Relaxed structures from a DFT study of H2O2 adsorbed on a free monolayer of MoS2

They can include metastable forms and reference structures, such as a clean host or a free molecule. Learned potentials proposed many of the starting structures, and made any amorphous part.

A slab (H2Mo16O2S32), relaxed in r2SCAN+rVV10 with the first atom held:
52
Lattice="12.6927 0 0 -6.3464 10.9922 0 0 0 20" pbc="T T F"
S 1.587 0.916 5
S 4.76 0.918 4.999
S 7.934 0.917 4.997
S 11.105 0.916 4.997
S 0 3.667 4.997
S 3.174 3.665 4.999
S 6.346 3.666 4.999
S 9.519 3.666 4.998
S -1.586 6.413 4.998
S 1.587 6.414 4.999
S 4.76 6.413 5
S 7.932 6.413 4.999
S -3.175 9.161 4.998
S 0 9.161 4.998
S 3.174 9.161 4.999
S 6.347 9.161 5
Mo -0.002 1.835 6.551
Mo 3.173 1.835 6.555
Mo 6.349 1.834 6.553
Mo 9.52 1.833 6.553
Mo -1.587 4.582 6.554
Mo 1.587 4.581 6.553
Mo 4.76 4.581 6.556
Mo 7.933 4.581 6.554
Mo -3.173 7.329 6.553
Mo 0 7.329 6.554
Mo 3.173 7.329 6.555
Mo 6.347 7.329 6.556
Mo -4.76 10.075 6.557
Mo -1.587 10.075 6.552
Mo 1.587 10.078 6.554
Mo 4.76 10.077 6.554
S 1.582 0.919 8.106
S 4.763 0.918 8.105
S 7.934 0.917 8.109
S 11.106 0.918 8.108
S 0 3.665 8.109
S 3.172 3.666 8.111
S 6.347 3.665 8.11
S 9.52 3.665 8.109
S -1.587 6.413 8.109
S 1.586 6.413 8.109
S 4.76 6.413 8.111
S 7.934 6.413 8.11
S -3.173 9.159 8.11
S 0 9.161 8.109
S 3.173 9.162 8.11
S 6.346 9.161 8.112
H 2.323 1.707 10.439
H 4.042 0.061 10.487
O 3.199 0.127 10.96
O 3.066 1.567 11.046

A slab (H2Mo16O2S32), relaxed in r2SCAN+rVV10 with the first atom held:
52
Lattice="12.6927 0 0 -6.3464 10.9922 0 0 0 20" pbc="T T F"
S 1.587 0.916 5
S 4.759 0.916 5
S 7.935 0.917 5.001
S 11.104 0.917 5
S -0.002 3.667 5
S 3.173 3.666 5
S 6.347 3.667 5
S 9.52 3.664 5.003
S -1.587 6.413 5.003
S 1.585 6.414 5
S 4.761 6.414 5
S 7.933 6.414 5.002
S -3.173 9.161 5.002
S 0 9.162 5.002
S 3.172 9.163 5.001
S 6.346 9.162 5.002
Mo 0 1.833 6.553
Mo 3.173 1.833 6.555
Mo 6.346 1.833 6.553
Mo 9.519 1.833 6.56
Mo -1.588 4.581 6.558
Mo 1.586 4.581 6.555
Mo 4.76 4.581 6.556
Mo 7.934 4.581 6.557
Mo -3.173 7.329 6.558
Mo 0 7.33 6.558
Mo 3.173 7.33 6.554
Mo 6.346 7.329 6.557
Mo -4.76 10.078 6.557
Mo -1.587 10.077 6.557
Mo 1.586 10.078 6.558
Mo 4.759 10.078 6.557
S 1.585 0.918 8.111
S 4.76 0.918 8.111
S 7.928 0.919 8.11
S 11.11 0.918 8.11
S 0 3.664 8.111
S 3.172 3.665 8.11
S 6.346 3.664 8.111
S 9.519 3.665 8.114
S -1.587 6.413 8.113
S 1.587 6.413 8.111
S 4.758 6.413 8.111
S 7.933 6.413 8.113
S -3.173 9.162 8.113
S 0 9.162 8.114
S 3.173 9.159 8.111
S 6.345 9.162 8.113
O 9.44 0.129 10.834
O 9.605 1.57 10.927
H 3.862 10.831 11.343
H 8.776 1.805 11.364

A slab (H2Mo16O2S32), relaxed in r2SCAN+rVV10 with the first atom held:
52
Lattice="12.6927 0 0 -6.3464 10.9922 0 0 0 20" pbc="T T F"
S 1.587 0.916 5
S 4.757 0.916 5.003
S 7.933 0.915 4.999
S 11.105 0.915 4.999
S 0 3.666 5
S 3.172 3.664 5.003
S 6.345 3.666 5
S 9.519 3.664 5
S -1.586 6.413 5
S 1.586 6.412 5.003
S 4.758 6.412 5.002
S 7.931 6.413 4.999
S -3.175 9.161 4.999
S -0.002 9.159 5.002
S 3.172 9.159 5.002
S 6.346 9.161 5.002
Mo -0.001 1.832 6.553
Mo 3.169 1.832 6.559
Mo 6.348 1.833 6.553
Mo 9.519 1.832 6.555
Mo -1.587 4.581 6.555
Mo 1.585 4.58 6.558
Mo 4.759 4.58 6.557
Mo 7.932 4.581 6.555
Mo -3.174 7.329 6.553
Mo -0.001 7.328 6.558
Mo 3.172 7.328 6.558
Mo 6.346 7.329 6.557
Mo -4.76 10.077 6.557
Mo -1.589 10.073 6.557
Mo 1.586 10.076 6.556
Mo 4.759 10.076 6.556
S 1.581 0.917 8.111
S 4.763 0.918 8.107
S 7.933 0.916 8.111
S 11.106 0.917 8.11
S -0.002 3.663 8.111
S 3.171 3.664 8.114
S 6.347 3.664 8.111
S 9.519 3.665 8.11
S -1.589 6.412 8.111
S 1.585 6.412 8.113
S 4.76 6.412 8.113
S 7.933 6.413 8.11
S -3.176 9.155 8.111
S -0.001 9.16 8.113
S 3.173 9.161 8.112
S 6.347 9.161 8.113
H -1.385 10.801 10.372
O -3.21 10.91 10.819
O -1.883 10.401 11.103
H 3.055 0.597 11.502

A slab (H2Mo16O2S32), relaxed in r2SCAN+rVV10 with the first atom held:
52
Lattice="12.6927 0 0 -6.3464 10.9922 0 0 0 20" pbc="T T F"
S 1.587 0.916 5
S 4.76 0.915 5
S 7.933 0.916 5
S 11.107 0.916 5
S 0 3.664 4.999
S 3.172 3.664 4.998
S 6.348 3.664 5.002
S 9.52 3.665 4.999
S -1.586 6.412 4.999
S 1.586 6.412 5
S 4.76 6.413 4.998
S 7.934 6.412 4.998
S -3.173 9.161 4.999
S 0 9.16 5
S 3.173 9.16 5
S 6.347 9.161 4.999
Mo 0.001 1.832 6.555
Mo 3.174 1.832 6.555
Mo 6.346 1.829 6.556
Mo 9.52 1.833 6.554
Mo -1.586 4.58 6.554
Mo 1.587 4.58 6.555
Mo 4.758 4.581 6.552
Mo 7.936 4.583 6.558
Mo -3.174 7.328 6.554
Mo 0 7.328 6.555
Mo 3.173 7.328 6.555
Mo 6.348 7.328 6.554
Mo -4.759 10.076 6.555
Mo -1.587 10.076 6.555
Mo 1.587 10.076 6.555
Mo 4.76 10.076 6.555
S 1.587 0.916 8.11
S 4.759 0.915 8.111
S 7.934 0.916 8.111
S 11.106 0.916 8.11
S 0 3.664 8.11
S 3.173 3.665 8.11
S 6.345 3.664 8.105
S 9.522 3.664 8.11
S -1.588 6.412 8.11
S 1.586 6.412 8.11
S 4.761 6.413 8.11
S 7.935 6.416 8.111
S -3.173 9.159 8.11
S 0 9.159 8.111
S 3.174 9.16 8.11
S 6.347 9.159 8.11
H 6.132 4.716 10.375
O 7.953 4.664 10.851
O 6.613 5.162 11.091
H 8.04 4.029 11.575
